Relaxed surfaces of YAlC (Cmcm)

Miller indices refer to the conventional cell with roughly a = 3.4 Å, b = 11.3 Å, c = 5.0 Å. A slab's termination, or an adsorbate's site, needn't be the most stable one. Unless it was free, the lattice is the bulk crystal's, which may come from another functional.

A (001) slab (6 Al, 6 C and 6 Y atoms), relaxed in r2SCAN+rVV10:
18
Lattice="3.4006 0 0 -1.7003 5.7024 0 0 0 27.8891" pbc="T T F"
Al 1.7 0.695 7.704
C 0 1.857 7.683
Y 1.7 3.57 7.661
C 1.7 3.678 10.121
Al 0 4.838 10.102
Y 0 1.886 10.21
Al 1.7 0.776 12.74
C 0 1.938 12.7
Y 1.7 3.714 12.659
Al 0 4.926 15.149
Y 0 1.988 15.23
C 1.7 3.764 15.19
Y 1.7 3.817 17.679
Al 1.7 0.865 17.787
C 0 2.025 17.768
Y 0 2.132 20.228
C 1.7 3.845 20.206
Al 0 5.008 20.185

A (021) slab (8 Al, 8 C and 8 Y atoms), relaxed in r2SCAN+rVV10:
24
Lattice="3.4006 0 0 -1.7003 7.6076 0 0 0 29.6843" pbc="T T F"
Y 0 4.713 7.716
C 1.7 3.35 8.654
Al 1.7 7.155 8.813
Al 0 2.289 9.215
C 0 6.218 9.558
Y 1.7 4.857 10.722
Y 1.7 0.312 11.407
Al 0 2.875 12.577
C 1.7 6.581 12.579
C 1.7 1.979 13.306
Al 0 5.709 13.344
Y 0 0.635 14.467
Y 1.7 3.639 15.217
Al 0 6.173 16.34
C 0 2.295 16.378
Al 1.7 1.4 17.108
C 1.7 5.301 17.106
Y 0 3.963 18.278
Y 1.7 7.025 18.962
C 0 5.664 20.126
Al 1.7 1.985 20.469
Al 1.7 4.727 20.872
C 0 0.924 21.03
Y 0 7.169 21.968

A (011) slab (10 Al, 10 C and 10 Y atoms), relaxed in r2SCAN+rVV10:
30
Lattice="3.4006 0 0 0 12.4671 0 0 0 26.1649" pbc="T T F"
Al 0 4.079 7.825
C 1.7 3.007 8.143
Y 0 9.381 8.174
C 1.7 7.79 8.607
Y 0 1.397 8.802
Al 0 6.603 8.829
Al 1.7 11.315 10.001
C 0 10.185 10.399
Y 1.7 4.042 10.49
C 0 2.365 11.078
Y 1.7 8.518 11.061
Al 1.7 1.28 11.573
Al 0 6.061 12.35
Y 0 11.166 12.709
C 1.7 4.968 12.78
C 1.7 9.533 13.385
Y 0 3.335 13.456
Al 0 8.44 13.815
Al 1.7 0.754 14.592
Y 1.7 5.983 15.103
C 0 12.136 15.087
Y 1.7 10.459 15.675
C 0 4.316 15.766
Al 1.7 3.186 16.164
Al 0 7.898 17.336
Y 0 0.637 17.363
C 1.7 6.711 17.558
Y 0 5.12 17.991
C 1.7 11.494 18.022
Al 0 10.423 18.34

A (130) slab (10 Al, 10 C and 10 Y atoms), relaxed in r2SCAN+rVV10:
30
Lattice="5.0356 0 0 0 7.6509 0 0 0 26.5136" pbc="T T F"
Al 1.259 2.713 7.888
Y 3.777 0.744 8.111
C 1.259 0.819 8.208
Y 1.259 6.047 8.195
C 3.777 6.067 8.295
Al 3.777 4.055 8.639
Al 1.259 0.518 10.238
C 3.777 3.696 10.722
C 1.259 6.176 10.677
Y 3.777 6.178 10.675
Y 1.259 3.74 10.795
Al 3.777 1.714 11.241
Al 1.259 5.929 12.718
C 1.259 3.931 13.212
Y 3.777 3.914 13.206
Y 1.259 1.469 13.307
C 3.777 1.453 13.302
Al 3.777 7.105 13.796
Al 1.259 3.67 15.273
Y 3.777 1.644 15.719
C 1.259 1.688 15.792
Y 1.259 6.857 15.838
C 3.777 6.858 15.837
Al 3.777 4.865 16.276
Al 1.259 1.329 17.875
C 1.259 6.967 18.218
C 3.777 4.564 18.306
Y 3.777 6.988 18.319
Y 1.259 4.64 18.402
Al 3.777 2.671 18.625
